Relaxed structures from a DFT study of a free-standing (111) film of 5 cation layers cut from polar orthorhombic (Pca21) ZrO2; polar axis c, with 3 NH3 taken up on each face per 46 Å² cell

They can include metastable forms, forms that only their symmetry keeps from distorting, and reference structures, such as a clean host or a free molecule. Many lattices were held, and may come from another functional. Learned potentials proposed many of the starting structures, and made any amorphous part.

A film (18 H, 6 N, 40 O and 20 Zr atoms), relaxed in r2SCAN+rVV10:
84
Lattice="7.1749 0 0 3.5716 6.3778 0 0 0 32.2" pbc="T T F"
H 8.084 2.196 6.995
H 2.553 2.148 7.08
H 5.032 1.381 7.268
H 6.977 4.976 7.334
N 1.708 2.36 7.597
H 5.892 3.814 7.779
H 6.542 1.025 7.892
H 8.928 3.362 7.851
N 5.538 0.974 8.044
N 6.324 4.69 8.053
H 5.575 5.396 8.21
H 8.919 6.324 8.158
O 8.972 4.905 8.937
O 4.522 6.282 9.241
O 3.581 2.681 9.386
O 7.103 2.49 9.789
Zr 1.838 1.587 9.971
Zr 7.374 4.551 10.226
Zr 3.415 4.841 10.227
Zr 5.209 1.845 10.274
O 3.533 0.278 10.559
O 5.324 4.057 10.782
O 9.027 3.578 11.042
O 6.243 0.131 11.237
O 1.561 1.281 12.043
O 4.558 2.086 12.192
O 7.24 4.663 12.391
O 3.436 4.53 12.82
Zr 3.493 0.403 12.867
Zr 8.875 3.28 13.122
Zr 5.425 3.767 13.066
Zr 7.139 0.25 13.2
O 6.975 2.313 13.669
O 5.438 5.777 13.815
O 5.166 0.101 13.929
O 2.854 2.003 14.206
O 8.284 4.05 14.98
O 5.125 3.48 15.071
O 7.211 0.219 15.366
Zr 7.041 2.475 15.917
Zr 8.935 5.716 16.026
O 3.369 0.109 16.082
Zr 5.231 5.397 16.113
Zr 3.572 2.253 16.183
O 5.431 1.426 16.743
O 3.341 4.291 16.704
O 1.565 2.075 16.854
O 6.492 4.047 17.169
O 4.631 6.039 17.983
O 8.732 5.501 18.078
O 3.613 2.246 18.346
Zr 3.417 4.478 18.894
Zr 1.773 1.332 18.972
O 6.935 2.114 19.01
Zr 5.216 1.042 19.126
Zr 7.153 4.279 19.181
O 6.898 6.299 19.642
O 8.995 3.407 19.737
O 5.147 4.076 19.849
O 10.013 6.042 20.2
O 1.51 1.08 20.975
O 4.535 1.719 20.955
O 7.229 4.308 21.364
Zr 3.381 0.114 21.894
Zr 5.336 3.42 21.931
Zr 8.764 2.898 22.005
O 3.253 4.095 22.096
Zr 10.589 6.292 22.193
O 6.833 2.03 22.499
O 5.313 5.404 22.632
O 8.678 6.203 22.903
O 2.642 1.56 23.191
H 3.857 2.293 23.94
H 8.484 4.852 23.969
N 4.771 2.792 24.156
N 8.338 3.84 24.162
H 1.317 0.795 24.317
H 5.423 2.086 24.477
H 7.399 3.682 24.507
N 0.471 0.253 24.57
H 9.006 3.488 24.837
H 4.627 3.495 24.869
H 4.363 5.797 25.047
H 7.066 0.789 25.205

A film (18 H, 6 N, 40 O and 20 Zr atoms), relaxed in r2SCAN+rVV10:
84
Lattice="7.1749 0 0 3.5716 6.3778 0 0 0 32.2" pbc="T T F"
H 8.103 2.219 6.98
H 2.572 2.174 7.065
H 5.068 1.413 7.247
H 6.996 4.994 7.316
N 1.727 2.385 7.581
H 8.946 3.388 7.834
H 5.903 3.84 7.765
H 6.57 1.045 7.886
N 5.564 1.002 8.028
N 6.341 4.714 8.036
H 8.937 6.353 8.136
H 5.596 5.424 8.191
O 8.99 4.931 8.919
O 4.541 6.311 9.223
O 3.601 2.708 9.368
O 7.122 2.516 9.777
Zr 1.86 1.614 9.957
Zr 7.392 4.577 10.21
Zr 3.434 4.869 10.206
Zr 5.228 1.871 10.259
O 3.552 0.304 10.542
O 5.342 4.085 10.766
O 9.047 3.606 11.025
O 6.262 0.156 11.221
O 1.58 1.308 12.028
O 4.575 2.112 12.176
O 7.258 4.687 12.377
O 3.453 4.555 12.806
Zr 3.512 0.428 12.856
Zr 5.441 3.793 13.05
Zr 8.894 3.306 13.106
Zr 7.156 0.273 13.184
O 6.993 2.338 13.653
O 5.454 5.804 13.798
O 5.185 0.128 13.914
O 2.871 2.028 14.193
O 8.308 4.074 14.966
O 5.141 3.507 15.054
O 7.228 0.242 15.355
Zr 7.06 2.492 15.89
Zr 8.948 5.742 16.022
O 3.385 0.131 16.062
Zr 5.246 5.42 16.098
Zr 3.582 2.276 16.172
O 5.445 1.461 16.727
O 3.363 4.313 16.702
O 1.578 2.098 16.843
O 6.517 4.065 17.147
O 4.672 6.059 17.974
O 8.747 5.545 18.066
O 3.616 2.25 18.342
Zr 3.44 4.502 18.89
Zr 1.786 1.357 18.973
O 6.963 2.123 18.996
Zr 5.233 1.076 19.125
Zr 7.136 4.285 19.148
O 6.916 6.302 19.643
O 8.993 3.455 19.718
O 5.158 4.069 19.823
O 10.068 6.073 20.182
O 1.605 1.17 21
O 4.572 1.717 20.963
O 7.224 4.306 21.366
Zr 3.413 0.078 21.832
Zr 8.744 2.983 21.976
Zr 5.322 3.409 22.031
O 3.259 4.079 22.098
Zr 10.587 6.324 22.185
O 6.868 2.005 22.482
O 5.309 5.471 22.543
O 8.674 6.167 22.863
O 2.721 1.578 23.262
H 3.506 2.04 23.679
H 8.436 4.82 24.035
N 4.955 2.98 24.144
N 8.263 3.809 24.158
H 1.241 0.74 24.438
H 7.287 3.653 24.415
N 0.422 0.136 24.561
H 5.438 2.225 24.615
H 4.422 3.504 24.828
H 8.867 3.418 24.87
H 4.343 5.638 24.933
H 6.952 0.555 25.22

A film (18 H, 6 N, 40 O and 20 Zr atoms), relaxed in r2SCAN+rVV10:
84
Lattice="7.1749 0 0 3.5716 6.3778 0 0 0 33.2" pbc="T T F"
H 5.603 1.576 6.982
N 5.571 2.149 7.818
H 3.254 5.366 8.089
H 4.113 3.938 8.168
H 4.736 1.874 8.342
H 6.364 1.873 8.399
H 2.495 3.928 8.394
H 6.275 4.099 8.357
H 7.365 5.371 8.463
N 3.336 4.47 8.557
N 6.582 4.902 8.906
H 5.812 5.587 9.024
O 1.055 0.126 9.958
O 3.557 2.24 10.161
O 8.767 5.941 10.166
O 6.975 2.521 10.687
Zr 3.483 5.03 10.892
Zr 5.188 1.423 11.119
Zr 1.804 1.618 11.061
Zr 7.267 4.62 11.169
O 9.093 3.758 11.673
O 5.201 4.333 11.715
O 3.353 0.225 11.832
O 6.628 0.152 12.203
O 4.722 2.018 13.018
O 1.594 1.536 13.107
O 7.236 4.525 13.338
Zr 3.489 0.458 13.948
O 3.421 4.485 13.948
Zr 5.391 3.708 13.988
Zr 8.883 3.415 14.107
Zr 7.201 0.276 14.194
O 6.964 2.287 14.737
O 5.447 5.788 14.725
O 5.22 0.014 14.833
O 2.961 2.06 15.174
O 5.166 3.524 16.044
O 8.328 4.031 15.992
O 7.241 0.206 16.376
Zr 7.063 2.468 16.893
O 3.409 0.1 16.961
Zr 8.97 5.718 17.02
Zr 5.265 5.399 17.088
Zr 3.593 2.275 17.161
O 5.439 1.438 17.705
O 3.377 4.29 17.714
O 1.606 2.047 17.824
O 6.537 4.056 18.149
O 4.711 6.021 18.978
O 8.762 5.533 19.056
O 3.632 2.222 19.342
Zr 3.461 4.479 19.892
Zr 1.803 1.333 19.963
O 6.982 2.095 19.967
Zr 5.247 1.058 20.124
Zr 7.151 4.265 20.143
O 6.939 6.277 20.645
O 9.006 3.434 20.708
O 5.178 4.034 20.823
O 10.09 6.052 21.175
O 1.625 1.148 21.993
O 4.597 1.69 21.965
O 7.242 4.281 22.365
Zr 3.435 0.052 22.831
Zr 8.764 2.958 22.97
Zr 5.343 3.385 23.03
O 3.279 4.054 23.086
Zr 10.609 6.3 23.18
O 6.889 1.979 23.48
O 5.328 5.448 23.541
O 8.696 6.14 23.861
O 2.743 1.555 24.255
H 3.526 2.017 24.675
H 8.461 4.792 25.036
N 4.975 2.956 25.143
N 8.288 3.782 25.155
H 1.264 0.717 25.432
H 7.312 3.625 25.414
N 0.446 0.112 25.556
H 5.459 2.198 25.61
H 4.447 3.479 25.832
H 8.893 3.389 25.866
H 4.369 5.613 25.926
H 6.978 0.529 26.218
